Relaxed structures: Sb(0001) on HfN(001) (rock salt structure)

The metal film is strained to fit the substrate, and the learned potential PET-MAD placed it. DFT then relaxed the substrate's upper half and the film's two nearest planes, with the rest of the film rigid.

The substrate's slab alone (44 Hf and 44 N atoms), relaxed in r2SCAN+rVV10:
88
Lattice="3.1926 3.1926 0 -19.1557 15.9631 0 0 0 29.9527" pbc="T T F"
N -1.596 1.596 5.5
N 1.596 1.596 5.5
N -4.789 4.788 5.5
N -1.596 4.788 5.5
N -7.981 7.981 5.5
N -4.789 7.981 5.5
N -11.174 11.174 5.5
N -7.981 11.174 5.5
N -14.367 14.366 5.5
N -11.174 14.366 5.5
N -14.367 17.559 5.5
Hf 0 0 5.663
Hf -3.192 3.192 5.663
Hf 0 3.192 5.663
Hf -6.385 6.385 5.663
Hf -3.192 6.385 5.663
Hf -9.578 9.578 5.663
Hf -6.385 9.578 5.663
Hf -12.77 12.77 5.663
Hf -9.578 12.77 5.663
Hf -15.963 15.963 5.663
Hf -12.77 15.963 5.663
N 0 0 7.816
Hf -1.596 1.596 7.816
Hf 1.596 1.596 7.816
N -3.193 3.193 7.816
N 0 3.193 7.816
Hf -4.789 4.789 7.816
Hf -1.596 4.789 7.816
N -6.385 6.385 7.816
N -3.193 6.385 7.816
Hf -7.982 7.981 7.816
Hf -4.789 7.982 7.816
N -9.578 9.578 7.816
N -6.385 9.578 7.816
Hf -11.174 11.174 7.816
Hf -7.982 11.174 7.816
N -12.771 12.771 7.816
N -9.578 12.771 7.816
Hf -14.367 14.367 7.816
Hf -11.174 14.367 7.816
N -15.963 15.963 7.816
N -12.771 15.963 7.816
Hf -14.367 17.559 7.816
Hf 0 0 10.06
N -1.596 1.596 10.095
N 1.596 1.596 10.095
Hf -3.193 3.193 10.06
Hf 0 3.193 10.06
N -4.789 4.789 10.095
N -1.596 4.789 10.095
Hf -6.385 6.385 10.06
Hf -3.193 6.385 10.06
N -7.982 7.981 10.095
N -4.789 7.981 10.095
Hf -9.578 9.578 10.06
Hf -6.385 9.578 10.06
N -11.174 11.174 10.095
N -7.982 11.174 10.095
Hf -12.771 12.771 10.06
Hf -9.578 12.771 10.06
N -14.367 14.367 10.095
N -11.174 14.367 10.095
Hf -15.963 15.963 10.06
Hf -12.771 15.963 10.06
N -14.367 17.559 10.095
Hf -1.596 1.596 12.24
Hf 1.597 1.596 12.24
Hf -4.789 4.789 12.24
Hf -1.596 4.789 12.24
Hf -7.981 7.981 12.24
Hf -4.789 7.981 12.24
Hf -11.174 11.174 12.24
Hf -7.981 11.174 12.24
Hf -14.367 14.367 12.24
Hf -11.174 14.367 12.24
Hf -14.367 17.559 12.24
N 0 0 12.387
N -3.192 3.192 12.387
N 0 3.192 12.387
N -6.385 6.385 12.387
N -3.192 6.385 12.387
N -9.578 9.578 12.387
N -6.385 9.578 12.387
N -12.77 12.77 12.387
N -9.578 12.77 12.387
N -15.963 15.963 12.387
N -12.77 15.963 12.387

The strained film alone (42 Sb atoms), relaxed in r2SCAN+rVV10:
42
Lattice="3.1926 3.1926 0 -19.1557 15.9631 0 0 0 29.9527" pbc="T T F"
Sb -1.626 2.54 14.486
Sb -2.538 6.645 14.486
Sb -6.643 7.557 14.486
Sb -7.555 11.662 14.486
Sb -11.66 12.574 14.486
Sb -15.765 13.486 14.486
Sb -16.677 17.591 14.486
Sb 0.759 3.349 16.006
Sb -3.346 4.261 16.006
Sb -4.258 8.366 16.006
Sb -8.363 9.278 16.006
Sb -9.275 13.383 16.006
Sb -13.38 14.295 16.006
Sb -17.485 15.207 16.006
Sb -0.123 1.029 18.38
Sb -1.035 5.133 18.38
Sb -5.14 6.046 18.38
Sb -6.052 10.15 18.38
Sb -10.157 11.063 18.38
Sb -14.262 11.975 18.38
Sb -15.174 16.08 18.38
Sb -1.796 2.701 19.89
Sb -2.708 6.806 19.89
Sb -6.812 7.718 19.89
Sb -7.725 11.823 19.89
Sb -11.829 12.735 19.89
Sb -15.934 13.647 19.89
Sb -16.846 17.752 19.89
Sb 0.637 3.461 22.161
Sb -3.468 4.373 22.161
Sb -4.38 8.478 22.161
Sb -8.485 9.39 22.161
Sb -9.397 13.495 22.161
Sb -13.502 14.407 22.161
Sb -17.607 15.319 22.161
Sb -0.123 1.029 23.671
Sb -1.035 5.133 23.671
Sb -5.14 6.046 23.671
Sb -6.052 10.15 23.671
Sb -10.157 11.063 23.671
Sb -14.262 11.975 23.671
Sb -15.174 16.08 23.671
